Relaxed structures from a DFT study of N on O's site in amorphous In-Ga-Zn oxide (In:Ga:Zn = 3:1:2)

They can include metastable forms and reference structures, such as a clean host or a free molecule. Learned potentials proposed many of the starting structures, and made any amorphous part.

A periodic cell (Ga12In36NO95Zn24, charge -1), relaxed in HSE06:
168
Lattice="13.0138 0 0 0 13.0138 0 0 0 13.0138" pbc="T T T"
O 12.184 2.837 0.024
O 2.128 0.745 0.051
O 3.329 3.153 0.348
In 8.553 4.411 0.256
In 5.301 4.258 0.428
O 7.61 0.014 0.505
O 10.804 0.123 0.461
O 4.649 9.589 0.49
O 1.922 8.102 0.595
O 4.623 12.874 0.572
In 1.315 10.012 0.924
Zn 10.672 9.268 1.018
O 6.953 3.148 1.241
In 1.078 6.366 1.316
O 9.521 10.79 1.34
Zn 12.132 11.924 1.269
Ga 9.255 12.62 1.273
O 12.386 5.118 1.395
Zn 10.748 6.16 1.474
Zn 2.787 12.914 1.643
O 4.618 7.071 1.724
O 7.301 8.302 1.694
Ga 12.338 3.298 1.807
Zn 6.145 12.727 1.865
O 12.397 9.97 2
O 9.055 5.285 2.135
In 2.692 3.241 2.304
In 5.342 8.968 2.286
Zn 8.116 10.04 2.315
O 2.439 11.138 2.251
O 10.359 7.821 2.375
O 2.353 5.266 2.517
O 0.765 2.616 2.636
O 4.768 4.237 2.579
O 6.427 10.969 2.63
O 10.822 2.805 2.706
O 12.602 12.833 2.905
O 9.238 0.215 3.018
O 3.133 1.259 2.987
Ga 4.674 6.03 3.223
O 0.422 7.088 3.171
In 8.32 7.197 3.175
In 6.268 3.011 3.285
O 6.141 0.876 3.444
In 12.088 8.536 3.557
In 11.054 0.987 3.699
In 9.657 4.128 3.839
Zn 1.127 1.087 3.873
O 6.38 6.397 3.951
O 8.194 9.219 4.141
N 4.535 9.34 4.14
O 8.002 2.989 4.3
In 2.864 10.645 4.284
Zn 12.834 11.472 4.327
In 1.636 6.006 4.424
O 0.695 9.696 4.518
In 4.305 0.804 4.698
In 8.017 0.8 4.652
O 3.675 6.393 4.738
In 6.265 10.556 4.75
O 8.938 5.954 4.752
O 1.592 12.226 4.909
O 11.392 4.679 4.98
O 12.568 1.454 5.144
O 4.93 2.769 5.15
O 11.078 11.637 5.207
O 1.428 4.179 5.283
O 10.932 8.345 5.271
In 9.621 10.139 5.388
O 4.57 11.878 5.381
O 7.931 11.676 5.463
O 9.834 1.482 5.596
O 2.477 1.557 5.617
Zn 7.151 5.843 5.623
Zn 3.109 3.412 5.798
In 4.353 8.109 5.828
In 12.65 3.356 6.011
In 10.508 6.31 6.017
O 1.099 7.238 6.145
Ga 1.015 9.089 6.213
O 6.926 0.996 6.442
O 2.802 9.662 6.414
Ga 1.67 0.185 6.526
O 6.064 9.441 6.592
In 11.179 0.225 6.662
O 6.595 4.531 6.93
In 5.895 2.619 7.082
O 7.778 6.857 7.227
Zn 9.638 2.669 7.268
O 9.2 9.453 7.314
O 9.865 4.651 7.352
O 0.075 12.742 7.355
O 3.667 4.142 7.473
Ga 7.507 8.631 7.457
O 12.814 9.534 7.49
In 4.187 11.095 7.471
In 7.586 12.33 7.452
Ga 0.39 6.482 7.638
O 11.584 2.142 7.711
O 0.075 4.637 7.737
O 11.596 6.872 7.732
O 4.513 7.219 7.672
O 2.963 12.726 7.725
Zn 5.045 5.423 7.837
O 9.56 12.575 7.892
Zn 11.003 8.768 7.976
O 1.39 2.176 8.487
In 8.006 5.074 8.518
O 5.899 11.832 8.504
In 0.188 11.173 8.639
O 8.243 2.862 8.677
In 2.007 4.197 8.683
O 4.972 1.896 8.772
Zn 3.028 1.222 9.02
In 11.186 4.985 9.005
O 1.683 6.415 8.961
Zn 3.286 7.626 9.018
Ga 12.709 2.013 9.236
O 7.186 9.021 9.234
O 3.794 9.76 9.163
O 6.02 4.94 9.572
Zn 10.05 12.334 9.745
Zn 5.456 0.236 9.863
O 9.399 5.685 9.905
O 10.63 8.716 9.895
O 11.654 11.32 9.923
O 1.741 11.448 9.856
Zn 4.974 3.299 10.155
O 12.028 3.459 10.217
O 10.127 1.157 10.32
Ga 8.515 2.029 10.284
In 5.521 9.521 10.259
O 3.044 3.658 10.352
O 0.685 8.999 10.417
In 8.793 9.445 10.393
O 12.149 6.177 10.555
Ga 2.362 9.815 10.564
O 7.165 0.795 10.669
O 12.949 0.843 10.672
O 3.631 0.55 10.791
Zn 0.937 7.083 10.822
O 3.011 8.016 10.902
O 8.917 11.341 10.959
Zn 5.837 6.043 11.08
In 10.33 7.035 11.284
In 12.033 9.847 11.276
O 5.699 11.25 11.386
In 1.442 12.621 11.52
O 5.739 7.919 11.57
Zn 7.421 12.164 11.723
In 11.34 1.372 11.926
O 5.362 2.545 11.992
O 8.64 2.793 11.984
Zn 2.666 4.492 11.992
In 12.261 4.641 12.029
O 8.735 8.177 11.986
O 2.704 10.79 12.18
O 1.143 5.619 12.293
O 4.236 5.635 12.266
Ga 3.776 1.484 12.423
O 11.534 8.374 12.595
Zn 7.073 1.796 12.707
O 10.331 5.425 12.678
O 6.931 5.584 12.732
Ga 4.427 11.221 12.736
O 0.085 11.252 12.674
In 3.877 7.681 12.81
Zn 7.205 7.578 12.92
